Relaxed point defects in BeSiP2 (I-42d)

Each is one defect in a periodic cell, named by the atoms that it adds and removes. Nearby atoms may have rearranged, and its site needn't be the most stable one. Unless it was free, the lattice is the bulk crystal's, which may come from another functional.

One interstitial H atom (Be4HP8Si4), relaxed in r2SCAN with the lattice free:
17
Lattice="-5.1713 0.0379 -0.0002 0.0379 -5.1543 -0.0001 0.0005 0.0003 10.1121" pbc="T T T"
H -5.147 -2.535 1.012
P -3.92 -3.843 1.205
P -1.199 -1.265 1.205
Si -2.54 -5.13 2.475
Be -5.145 -2.535 2.527
P -1.263 -3.79 3.748
P -3.855 -1.317 3.748
Si -5.126 -5.112 4.998
Be -2.559 -2.553 5.006
P -3.777 -3.833 6.272
P -1.342 -1.274 6.272
Be -2.54 -5.13 7.524
Si -5.145 -2.534 7.527
P -1.263 -3.922 8.799
P -3.856 -1.185 8.799
Be -5.126 -5.111 10.041
Si -2.559 -2.553 10.048
